Relaxed crystal structures

Pt6ZnGa8Ge3 (P-4m2), relaxed in r2SCAN:
{"group": "P-4m2", "cell": {"a": 4.209, "c": 17.82}, "sites": [["Zn", "1a", 0, 0, 0], ["Ge", "1b", 0.5, 0.5, 0], ["Ga", "1c", 0.5, 0.5, 0.5], ["Ga", "1d", 0, 0, 0.5], ["Ga", "2e", 0, 0, 0.1654], ["Ga", "2f", 0.5, 0.5, 0.1661], ["Ga", "2e", 0, 0, 0.3327], ["Ge", "2f", 0.5, 0.5, 0.3328], ["Pt", "2g", 0, 0.5, 0.0828], ["Pt", "2g", 0, 0.5, 0.7514], ["Pt", "2g", 0, 0.5, 0.4158]]}

Mg4Pt5ZnGe5 (I-4), relaxed in r2SCAN:
{"group": "I-4", "cell": {"a": 9.501, "c": 6.026}, "sites": [["Zn", "2a", 0, 0, 0], ["Mg", "8g", 0.2012, 0.3989, 0], ["Ge", "2b", 0, 0, 0.5], ["Ge", "8g", 0.1972, 0.3974, 0.5024], ["Pt", "2c", 0, 0.5, 0.25], ["Pt", "8g", 0.1952, 0.9034, 0.2425]]}

Mg4Pt5ZnGe5 (I-4), relaxed in PBEsol:
{"group": "I-4", "cell": {"a": 9.48, "c": 6.014}, "sites": [["Zn", "2a", 0, 0, 0], ["Mg", "8g", 0.2012, 0.399, 0], ["Ge", "2b", 0, 0, 0.5], ["Ge", "8g", 0.1975, 0.3974, 0.5025], ["Pt", "2c", 0, 0.5, 0.25], ["Pt", "8g", 0.1951, 0.9034, 0.2423]]}

Li2Pt2ZnGe2 (Pmm2), relaxed in PBEsol:
{"group": "Pmm2", "cell": {"a": 4.208, "b": 4.205, "c": 5.933}, "sites": [["Zn", "1a", 0, 0, 0], ["Li", "1d", 0.5, 0.5, 0.5249], ["Ge", "1d", 0.5, 0.5, -0.0012], ["Ge", "1a", 0, 0, 0.5229], ["Pt", "1b", 0, 0.5, 0.2535], ["Pt", "1c", 0.5, 0, 0.7637], ["Li", "1c", 0.5, 0, 0.2663]]}

Mg3Pt3ZnGe3 (P3m1), relaxed in r2SCAN:
{"group": "P3m1", "cell": {"a": 4.312, "c": 10.819}, "sites": [["Zn", "1a", 0, 0, -0.005], ["Pt", "1a", 0, 0, 0.2554], ["Ge", "1a", 0, 0, 0.5657], ["Mg", "1c", "2/3", "1/3", 0.3885], ["Pt", "1c", "2/3", "1/3", 0.6282], ["Ge", "1c", "2/3", "1/3", 0.8629], ["Mg", "1c", "2/3", "1/3", 0.1145], ["Mg", "1b", "1/3", "2/3", 0.7185], ["Pt", "1b", "1/3", "2/3", 0.9698], ["Ge", "1b", "1/3", "2/3", 0.2377]]}

Mg4Pt5ZnGe5 (I-4m2), relaxed in r2SCAN:
{"group": "I-4m2", "cell": {"a": 4.261, "c": 29.995}, "sites": [["Zn", "2a", 0, 0, 0], ["Mg", "4e", 0, 0, 0.1994], ["Mg", "4e", 0, 0, 0.4013], ["Ge", "2b", 0, 0, 0.5], ["Ge", "4e", 0, 0, 0.098], ["Ge", "4e", 0, 0, 0.3004], ["Pt", "2c", 0, 0.5, 0.25], ["Pt", "4f", 0, 0.5, 0.0468], ["Pt", "4f", 0, 0.5, 0.6484]]}

Mg4Pt4Ag2Ge5 (I-4), relaxed in PBEsol:
{"group": "I-4", "cell": {"a": 9.515, "c": 6.151}, "sites": [["Ag", "2a", 0, 0, 0], ["Mg", "8g", 0.1991, 0.4008, -0.0044], ["Ge", "2b", 0, 0, 0.5], ["Ge", "8g", 0.2088, 0.3965, 0.5112], ["Ag", "2c", 0, 0.5, 0.25], ["Pt", "8g", 0.2017, 0.8962, 0.257]]}

Li2Pt2ZnGe2 (Pmm2), relaxed in r2SCAN:
{"group": "Pmm2", "cell": {"a": 4.228, "b": 4.218, "c": 5.954}, "sites": [["Zn", "1a", 0, 0, 0], ["Li", "1d", 0.5, 0.5, 0.5278], ["Ge", "1d", 0.5, 0.5, 0.0014], ["Ge", "1a", 0, 0, 0.5247], ["Pt", "1b", 0, 0.5, 0.2544], ["Pt", "1c", 0.5, 0, 0.7659], ["Li", "1c", 0.5, 0, 0.2689]]}

Mg7Pt8Zn2Ge8 (R3m), relaxed in r2SCAN:
{"group": "R3m", "cell": {"a": 8.478, "c": 21.542}, "sites": [["Zn", "3a", 0, 0, 0.001], ["Zn", "3a", 0, 0, 0.8787], ["Mg", "3a", 0, 0, 0.5146], ["Mg", "9b", 0.5014, 0.4986, 0.0206], ["Mg", "9b", 0.5223, 0.4777, 0.5174], ["Pt", "3a", 0, 0, 0.114], ["Pt", "3a", 0, 0, 0.6392], ["Pt", "9b", 0.5072, 0.4928, 0.1451], ["Pt", "9b", 0.5002, 0.4998, 0.641], ["Ge", "3a", 0, 0, 0.282], ["Ge", "3a", 0, 0, 0.7584], ["Ge", "9b", 0.4954, 0.5046, 0.2649], ["Ge", "9b", 0.5052, 0.4948, 0.7642]]}

Mg4Pt5ZnGe5 (Pnma), relaxed in r2SCAN:
{"group": "Pnma", "cell": {"a": 6.618, "b": 21.328, "c": 7.2}, "sites": [["Zn", "4c", -0.0066, 0.25, 0.1675], ["Mg", "8d", -0.0053, 0.0447, 0.198], ["Mg", "8d", 0.0005, 0.6443, 0.1913], ["Pt", "4c", 0.1411, 0.25, 0.5348], ["Pt", "8d", 0.211, 0.0502, 0.58], ["Pt", "8d", 0.189, 0.6587, 0.5661], ["Ge", "4c", 0.2686, 0.25, 0.8574], ["Ge", "8d", 0.3116, 0.0519, 0.9141], ["Ge", "8d", 0.3057, 0.6465, 0.8877]]}

MgPtGe (Pnma), no spin, relaxed in r2SCAN:
{"group": "Pnma", "cell": {"a": 6.467, "b": 4.031, "c": 7.825}, "sites": [["Mg", "4c", -0.0304, 0.25, 0.1692], ["Pt", "4c", 0.2191, 0.25, 0.6358], ["Ge", "4c", 0.3337, 0.25, 0.942]]}

Mg4Pt5ZnGe5 (Pnma), relaxed in r2SCAN:
{"group": "Pnma", "cell": {"a": 6.418, "b": 19.751, "c": 7.927}, "sites": [["Zn", "4c", -0.0377, 0.25, 0.1551], ["Mg", "8d", -0.0329, 0.0516, 0.1675], ["Mg", "8d", -0.032, 0.6505, 0.164], ["Pt", "4c", 0.2236, 0.25, 0.6384], ["Pt", "8d", 0.219, 0.0496, 0.6422], ["Pt", "8d", 0.2226, 0.6564, 0.6434], ["Ge", "4c", 0.3394, 0.25, 0.9366], ["Ge", "8d", 0.333, 0.0516, 0.9476], ["Ge", "8d", 0.3388, 0.6499, 0.9452]]}
